Relaxed point defects in Ga4Sb3As (P-43m)

Each is one defect in a periodic cell, named by the atoms that it adds and removes. Nearby atoms may have rearranged, and its site needn't be the most stable one. Unless it was free, the lattice is the bulk crystal's, which may come from another functional.

One interstitial Cu atom (As6CuGa24Sb18, charge -1), relaxed in r2SCAN+rVV10:
49
Lattice="-5.9928 -5.9928 5.9928 -5.9928 5.9928 5.9928 -5.9928 0 -11.9857" pbc="T T T"
Sb -8.971 -0.017 -8.987
Ga -7.4 1.514 -7.506
Ga -10.549 -1.433 -7.409
As -5.928 0.13 -6.077
Sb -8.955 3 -5.977
Sb -9.032 -2.966 -5.896
Ga -10.671 -4.677 -4.676
Ga -7.343 -1.335 -4.652
Ga -13.366 -1.431 -4.53
Ga -10.522 1.442 -4.533
Sb -11.864 -2.971 -3.02
Cu -8.997 -3.031 -3.001
Sb -6.108 -2.973 -2.969
Sb -8.99 -0.057 -2.994
Sb -14.943 -0.013 -2.954
Sb -3.031 -0.008 -3.035
Sb -11.985 3.011 -2.989
Ga -4.61 -1.427 -1.46
Ga -7.451 1.44 -1.458
Ga -10.518 4.608 -1.472
Ga -13.471 1.527 -1.389
Ga -10.641 -1.325 -1.328
Sb -8.947 -2.967 -0.098
As -5.984 0.03 0.002
Sb -9.014 2.999 -0.008
As -12.057 0.142 0.096
Ga -10.497 -4.468 1.391
Ga -7.427 -1.435 1.418
Ga -4.525 1.428 1.441
Ga -13.449 -1.381 1.484
Ga -10.571 1.514 1.518
Ga -7.448 4.48 1.487
Sb -11.982 -2.984 2.993
Sb -5.992 -3.013 2.997
Sb -9 -0.015 2.997
Sb -14.986 0.106 3
Sb -5.992 2.931 2.997
Ga -7.445 -4.613 4.51
Ga -4.53 4.474 4.51
Ga -10.473 -1.521 4.578
Ga -7.457 1.432 4.556
Ga -13.3 1.314 4.68
As -6.083 5.824 5.876
Sb -8.91 -3.038 6.02
As -5.997 0.029 5.994
Sb -9.068 2.961 5.97
As -11.886 -0.168 6.109
Ga -7.497 4.472 7.41
Ga -10.526 1.381 7.48

One interstitial Cu atom (As12CuGa48Sb36, charge +1), relaxed in r2SCAN+rVV10:
97
Lattice="5.9928 11.9857 5.9928 5.9928 5.9928 -11.9857 -5.9928 11.9857 -5.9928" pbc="T T T"
Ga 1.424 19.436 -16.532
Sb 2.991 17.933 -14.885
Ga 4.539 13.427 -13.43
Ga 1.36 16.464 -13.397
Ga 4.572 19.434 -13.401
Sb 3.005 8.988 -11.982
As 0.006 11.986 -11.987
As 5.983 11.993 -11.973
Sb -2.987 14.981 -11.988
Sb 3.01 14.984 -11.98
As -0.007 17.981 -11.976
As 6.011 17.982 -11.961
Sb 3.008 20.974 -11.969
Ga 1.459 13.419 -10.554
Ga 4.556 10.534 -10.541
Ga -1.449 16.537 -10.542
Ga 4.559 16.544 -10.533
Ga 1.451 19.423 -10.54
Ga 4.558 22.533 -10.531
Sb 2.998 5.993 -8.99
Sb 6.014 8.996 -8.972
Sb 3.004 11.977 -8.984
Sb 0.057 15.014 -9.006
Sb 5.997 14.973 -8.986
Sb 3.006 17.978 -8.984
Sb 8.993 17.969 -8.983
Sb 0.002 20.965 -8.99
Sb 6.006 20.974 -8.981
Sb 2.992 23.962 -8.987
Sb 5.97 26.938 -9.014
Ga 4.554 7.435 -7.452
Ga 1.451 10.49 -7.492
Ga -1.425 13.477 -7.542
Ga 7.458 10.554 -7.424
Ga 4.556 13.427 -7.437
Ga 7.437 16.535 -7.436
Ga 1.466 16.556 -7.411
Ga 4.559 19.427 -7.44
Ga 10.533 19.424 -7.437
Ga 1.441 22.526 -7.439
Ga 7.442 22.533 -7.433
Ga 4.539 25.407 -7.438
As 0.007 5.989 -5.992
Sb 3.012 8.988 -5.996
As -5.99 11.987 -5.99
As 0.054 11.977 -5.989
As 6.001 11.982 -5.989
Sb 3.018 14.98 -5.988
Sb 8.995 14.98 -5.993
Sb -3.004 15.076 -6.035
As 0.017 17.994 -5.984
As 5.999 17.974 -5.994
Sb 3.007 20.975 -6
Cu -2.196 12.699 -5.27
Ga 1.462 7.43 -4.568
Ga 7.443 13.434 -4.552
Ga 10.536 16.544 -4.554
Ga 7.444 19.42 -4.563
Ga 4.553 22.533 -4.564
Ga -1.412 10.436 -4.497
Ga 4.558 10.547 -4.55
Ga 1.475 13.449 -4.531
Ga 4.562 16.542 -4.546
Ga -1.42 16.565 -4.538
Ga 1.462 19.44 -4.547
Sb -2.993 5.988 -2.996
Sb 3.006 5.991 -2.989
Sb 3.013 11.981 -2.986
Sb 0.001 14.975 -2.994
Sb 6.006 14.98 -2.994
Sb -2.988 17.986 -2.99
Sb 2.996 17.968 -2.997
Sb 0.017 20.976 -2.986
Sb 5.974 20.95 -3.017
Sb 2.992 23.965 -3.01
Sb 0.062 8.955 -2.95
Ga 1.355 4.59 -1.516
Ga 4.555 7.444 -1.44
Ga 1.466 10.564 -1.418
Ga 4.561 13.438 -1.446
Ga 1.443 16.539 -1.441
Ga 7.441 16.54 -1.445
Ga -1.436 19.433 -1.442
Ga 4.549 19.409 -1.45
Ga 1.45 22.538 -1.434
Sb 3.014 8.987 0.013
As 5.997 11.979 -0.003
Sb 3.003 14.98 -0.006
As -0.001 17.971 0
Sb 3 20.957 -0.001
Ga 1.45 7.446 1.443
Ga 7.439 13.432 1.421
Ga 4.544 16.544 1.432
Ga 1.445 19.41 1.435
Ga 4.563 10.549 1.452
Ga 1.462 13.444 1.454
Sb 5.972 14.955 2.971
